Relaxed crystal structures

K2HgTe2 (I4/mmm), relaxed in r2SCAN+rVV10:
{"group": "I4/mmm", "cell": {"a": 5.004, "c": 17.786}, "sites": [["Hg", "2a", 0, 0, 0], ["Te", "4e", 0, 0, 0.1465], ["K", "4e", 0, 0, 0.3444]]}

SrHgTe2 (C2/m), relaxed in r2SCAN+rVV10:
{"group": "C2/m", "cell": {"a": 8.199, "b": 4.784, "c": 7.444, "beta": 97.61}, "sites": [["Sr", "2a", 0, 0, 0], ["Hg", "2d", 0, 0.5, 0.5], ["Te", "4i", 0.7019, 0, 0.2492]]}

SrHgTe2 (R3m), relaxed in r2SCAN+rVV10:
{"group": "R3m", "cell": {"a": 4.664, "c": 23.607}, "sites": [["Sr", "3a", 0, 0, 0], ["Te", "3a", 0, 0, 0.2629], ["Te", "3a", 0, 0, 0.7614], ["Hg", "3a", 0, 0, 0.1488]]}

Hg2TeBr3 (C2/m), relaxed in r2SCAN+rVV10:
{"group": "C2/m", "cell": {"a": 12.852, "b": 10.194, "c": 6.17, "beta": 107.54}, "sites": [["Hg", "2a", 0, 0, 0], ["Hg", "2b", 0, 0.5, 0], ["Hg", "4e", 0.25, 0.25, 0], ["Te", "4i", 0.9016, 0, 0.3246], ["Br", "4i", 0.3685, 0, 0.2438], ["Br", "8j", 0.1313, 0.2716, 0.255]]}

Hg2TeBr6 (P1), relaxed in r2SCAN+rVV10:
{"group": "P1", "cell": {"a": 4.008, "b": 12.315, "c": 6.658, "alpha": 89.36, "beta": 104.89, "gamma": 113.14}, "sites": [["Te", "1a", 0.05, 0, 0], ["Hg", "1a", 0.5077, 0.3373, -0.0513], ["Hg", "1a", 0.5432, 0.6648, 0.0513], ["Br", "1a", 0.7495, 0.0871, 0.2761], ["Br", "1a", 0.3011, 0.9132, 0.7235], ["Br", "1a", 0.3683, 0.4195, 0.2406], ["Br", "1a", 0.6808, 0.582, 0.7592], ["Br", "1a", 0.6969, 0.2537, 0.6832], ["Br", "1a", 0.35, 0.7468, 0.3172]]}

Hg5Te2Br12 (P1), relaxed in r2SCAN+rVV10:
{"group": "P1", "cell": {"a": 4.051, "b": 24.961, "c": 6.337, "alpha": 87.85, "beta": 99.75, "gamma": 95.01}, "sites": [["Te", "1a", 0, 0, 0], ["Te", "1a", 0.5936, 0.0414, 0.2783], ["Br", "1a", 0.3948, 0.9565, 0.7093], ["Br", "1a", 0.6242, 0.1376, 0.1365], ["Hg", "1a", 0.0214, 0.2406, 0.8193], ["Hg", "1a", 0.7337, 0.3911, 0.8712], ["Hg", "1a", 0.4219, 0.5405, 0.9184], ["Hg", "1a", 0.1078, 0.69, 0.965], ["Hg", "1a", 0.8079, 0.8389, 1.02], ["Br", "1a", -0.2424, 0.2772, 0.104], ["Br", "1a", 0.3295, 0.1987, 0.5747], ["Br", "1a", 0.4301, 0.4254, 0.1445], ["Br", "1a", 0.0305, 0.3544, 0.5988], ["Br", "1a", 0.1175, 0.5747, 0.1917], ["Br", "1a", 0.7198, 0.5045, 0.6451], ["Br", "1a", 0.8052, 0.7237, 0.2402], ["Br", "1a", 0.4068, 0.6541, 0.6923], ["Br", "1a", 0.5092, 0.875, 0.2842], ["Br", "1a", 1.08, 0.8035, 0.7383]]}

Hg3TeBr6 (P1), relaxed in r2SCAN+rVV10:
{"group": "P1", "cell": {"a": 4.06, "b": 23.002, "c": 7.675, "alpha": 80.17, "beta": 72.71, "gamma": 90.05}, "sites": [["Te", "1a", 0, 0, 0], ["Te", "1a", 0.357, 0.023, 0.2541], ["Hg", "1a", 0.0793, 0.1065, 0.7815], ["Br", "1a", 0.0643, 0.2042, 0.5867], ["Br", "1a", 0.6999, 0.0515, 0.5262], ["Hg", "1a", -0.0996, 0.2593, 0.9271], ["Hg", "1a", 0.4429, 0.4003, 0.1436], ["Hg", "1a", -0.0426, 0.5365, 0.3665], ["Hg", "1a", 0.5645, 0.684, 0.5543], ["Hg", "1a", 0.0482, 0.8132, 0.8001], ["Br", "1a", 0.5755, 0.3407, 0.8015], ["Br", "1a", 0.188, 0.1791, 0.0838], ["Br", "1a", 0.1485, 0.4841, 1.0089], ["Br", "1a", 0.7584, 0.3229, 0.2886], ["Br", "1a", 0.6513, 0.6181, 0.2288], ["Br", "1a", 0.2776, 0.4592, 0.5104], ["Br", "1a", 0.2838, 0.7703, 0.4239], ["Br", "1a", -0.1236, 0.6072, 0.704], ["Br", "1a", -0.2806, 0.8962, 0.7056], ["Br", "1a", 0.3478, 0.733, 0.9399]]}
